Relaxed surfaces of TiCr2 (Fd-3m)

Miller indices refer to the conventional cell with roughly a = 6.8 Å. A slab's termination, or an adsorbate's site, needn't be the most stable one. Unless it was free, the lattice is the bulk crystal's, which may come from another functional.

A (110) slab (12 Cr and 6 Ti atoms), relaxed in RPBE with the first 10 atoms held:
18
Lattice="4.8863 0 0 0 6.9103 0 0 0 20.8079" pbc="T T F"
Ti 1.222 0.898 6.248
Cr 0 3.455 6.212
Cr 2.443 3.455 6.212
Ti 3.665 6.013 6.248
Cr 3.665 1.758 7.293
Cr 1.222 5.153 7.293
Cr 0 0 8.543
Cr 2.443 0 8.543
Ti 1.222 2.591 8.543
Ti 3.665 4.319 8.543
Cr 3.665 1.717 9.831
Cr 1.222 5.194 9.831
Ti 1.222 0.87 10.927
Ti 3.665 6.04 10.927
Cr 0 3.455 11.037
Cr 2.443 3.455 11.037
Cr 3.665 1.673 12.006
Cr 1.222 5.238 12.006

A (110) slab (12 Cr and 6 Ti atoms), relaxed in RPBE with the first 8 atoms held:
18
Lattice="4.8863 0 0 0 6.9103 0 0 0 20.8079" pbc="T T F"
Cr 3.665 1.682 6.338
Cr 1.222 5.229 6.338
Cr 0 3.455 7.303
Cr 2.443 3.455 7.303
Ti 1.222 0.868 7.404
Ti 3.665 6.042 7.404
Cr 3.665 1.728 8.543
Cr 1.222 5.183 8.543
Cr 0 0 9.84
Cr 2.443 0 9.84
Ti 1.222 2.604 9.781
Ti 3.665 4.307 9.781
Cr 3.665 1.764 11.041
Cr 1.222 5.146 11.041
Ti 1.222 0.915 12.103
Cr 0 3.455 12.122
Cr 2.443 3.455 12.122
Ti 3.665 5.995 12.103

A (110) slab with C added as an adsorbate (1 C, 24 Cr and 12 Ti atoms), relaxed in RPBE with the first 20 atoms held:
37
Lattice="4.8863 6.9103 0 -4.8863 6.9103 0 0 0 20.8079" pbc="T T F"
Cr -2.443 3.455 6.212
Cr 0 3.455 6.212
Cr 2.443 3.455 6.212
Ti -1.222 6.013 6.248
Ti 3.665 6.013 6.248
Ti -3.665 7.808 6.248
Ti 1.222 7.808 6.248
Cr 0 10.365 6.212
Cr -1.222 1.758 7.293
Cr 1.222 5.153 7.293
Cr -1.222 8.668 7.293
Cr 1.222 12.063 7.293
Cr 0 0 8.543
Ti 1.222 2.591 8.543
Ti -1.222 4.319 8.543
Cr -2.443 6.91 8.543
Cr 0 6.91 8.543
Cr 2.443 6.91 8.543
Ti 1.222 9.502 8.543
Ti -1.222 11.229 8.543
Cr 1.233 5.18 9.826
Cr 3.653 8.641 9.826
Cr -1.209 8.627 9.852
Cr 1.209 12.104 9.852
Ti 3.66 6.044 10.932
Ti 1.226 7.777 10.932
Cr 0 3.455 10.984
Ti -1.208 6.01 10.958
Ti -3.678 7.811 10.958
Cr -2.381 10.347 11.032
Cr 0 10.366 11.021
Cr 2.381 10.385 11.032
Cr 1.268 5.206 12.002
Cr 3.621 8.615 12.002
Cr -3.58 5.442 12.12
Cr -1.306 8.379 12.12
C -2.443 6.91 12.44

A (110) slab with C added as an adsorbate (1 C, 24 Cr and 12 Ti atoms), relaxed in RPBE with the first 20 atoms held:
37
Lattice="4.8863 6.9103 0 -4.8863 6.9103 0 0 0 20.8079" pbc="T T F"
Cr -2.443 3.455 6.212
Cr 0 3.455 6.212
Cr 2.443 3.455 6.212
Ti -1.222 6.013 6.248
Ti 3.665 6.013 6.248
Ti -3.665 7.808 6.248
Ti 1.222 7.808 6.248
Cr 0 10.365 6.212
Cr -1.222 1.758 7.293
Cr 1.222 5.153 7.293
Cr -1.222 8.668 7.293
Cr 1.222 12.063 7.293
Cr 0 0 8.543
Ti 1.222 2.591 8.543
Ti -1.222 4.319 8.543
Cr -2.443 6.91 8.543
Cr 0 6.91 8.543
Cr 2.443 6.91 8.543
Ti 1.222 9.502 8.543
Ti -1.222 11.229 8.543
Cr 1.222 5.238 9.837
Cr 1.222 12.066 9.822
Cr -1.18 8.629 9.881
Cr 3.623 8.629 9.88
Ti -3.665 7.718 10.847
Ti -1.219 6.029 10.937
Ti 3.662 6.029 10.937
Cr -2.416 3.449 11.038
Cr 0.014 3.453 10.992
Cr 2.429 3.453 10.993
Ti 1.222 7.797 10.983
Cr -0.027 10.359 11.038
Cr -3.665 5.231 11.987
Cr 1.222 5.18 12.042
Cr -0.745 1.746 12.134
Cr -1.698 8.656 12.134
C 1.222 2.445 12.305

A (110) slab with O added as an adsorbate (24 Cr, 1 O and 12 Ti atoms), relaxed in RPBE with the first 16 atoms held:
37
Lattice="4.8863 6.9103 0 -4.8863 6.9103 0 0 0 20.8079" pbc="T T F"
Cr -3.665 5.229 6.338
Cr 1.222 5.229 6.338
Cr -1.222 8.592 6.338
Cr 3.665 8.592 6.338
Cr -2.443 3.455 7.303
Cr 0 3.455 7.303
Cr 2.443 3.455 7.303
Cr 0 10.365 7.303
Ti -1.222 6.042 7.404
Ti 3.665 6.042 7.404
Ti -3.665 7.779 7.404
Ti 1.222 7.779 7.404
Cr -1.222 1.728 8.543
Cr -3.665 5.183 8.543
Cr 1.222 5.183 8.543
Cr -1.222 8.638 8.543
Ti 1.222 2.63 9.786
Ti -1.231 4.307 9.771
Cr -4.88 6.914 9.845
Cr -2.449 6.914 9.845
Cr -0.008 6.891 9.823
Cr 2.451 6.891 9.823
Ti 1.222 9.499 9.775
Ti -1.212 11.217 9.771
Cr -1.211 8.642 11.01
Cr 3.654 8.642 11.01
Cr 1.222 5.133 11.056
Cr 1.222 12.042 11.062
Cr -2.378 3.443 12.111
Ti -1.244 5.987 12.099
Ti 3.687 5.987 12.099
Ti 1.222 7.757 12.066
Cr -0.065 10.353 12.111
Cr -0.089 3.519 12.225
Ti -3.665 7.926 12.169
Cr -2.355 10.429 12.225
O 1.222 2.621 13.268

A (110) slab with O added as an adsorbate (24 Cr, 1 O and 12 Ti atoms), relaxed in RPBE with the first 20 atoms held:
37
Lattice="4.8863 6.9103 0 -4.8863 6.9103 0 0 0 20.8079" pbc="T T F"
Cr -2.443 3.455 6.212
Cr 0 3.455 6.212
Cr 2.443 3.455 6.212
Ti -1.222 6.013 6.248
Ti 3.665 6.013 6.248
Ti -3.665 7.808 6.248
Ti 1.222 7.808 6.248
Cr 0 10.365 6.212
Cr -1.222 1.758 7.293
Cr 1.222 5.153 7.293
Cr -1.222 8.668 7.293
Cr 1.222 12.063 7.293
Cr 0 0 8.543
Ti 1.222 2.591 8.543
Ti -1.222 4.319 8.543
Cr -2.443 6.91 8.543
Cr 0 6.91 8.543
Cr 2.443 6.91 8.543
Ti 1.222 9.502 8.543
Ti -1.222 11.229 8.543
Cr 1.231 5.186 9.822
Cr -1.207 8.631 9.825
Cr 3.656 8.635 9.822
Cr 1.207 12.1 9.823
Ti 3.676 6.037 10.93
Ti 1.211 7.784 10.93
Cr 0 3.456 11.001
Ti -1.206 6.009 10.966
Ti -3.68 7.812 10.965
Cr -2.399 10.354 11.033
Cr 0 10.366 11.044
Cr 2.399 10.377 11.032
Cr 1.283 5.215 11.991
Cr -3.576 5.381 12.03
Cr -1.308 8.44 12.03
Cr 3.602 8.604 11.991
O -2.444 6.911 12.408

A (110) slab (24 Cr and 12 Ti atoms), relaxed in RPBE with the first 16 atoms held:
36
Lattice="4.8863 6.9103 0 -4.8863 6.9103 0 0 0 20.8079" pbc="T T F"
Cr -3.665 5.229 6.338
Cr 1.222 5.229 6.338
Cr -1.222 8.592 6.338
Cr 3.665 8.592 6.338
Cr -2.443 3.455 7.303
Cr 0 3.455 7.303
Cr 2.443 3.455 7.303
Cr 0 10.365 7.303
Ti -1.222 6.042 7.404
Ti 3.665 6.042 7.404
Ti -3.665 7.779 7.404
Ti 1.222 7.779 7.404
Cr -1.222 1.728 8.543
Cr -3.665 5.183 8.543
Cr 1.222 5.183 8.543
Cr -1.222 8.638 8.543
Cr 0 0.001 9.84
Ti 1.222 2.606 9.778
Ti -1.223 4.305 9.779
Cr -2.443 6.911 9.84
Cr 0 6.91 9.843
Cr 2.443 6.91 9.843
Ti 1.222 9.515 9.779
Ti -1.221 11.215 9.779
Cr -1.223 1.761 11.037
Cr 1.222 5.148 11.038
Cr -1.22 8.671 11.037
Cr 1.222 12.062 11.035
Cr -0.005 3.459 12.112
Ti -1.224 5.992 12.104
Ti 3.667 5.992 12.104
Ti -3.665 7.831 12.102
Ti 1.222 7.827 12.107
Cr -2.438 10.369 12.112
Cr 0.006 10.362 12.118
Cr 2.437 10.362 12.118
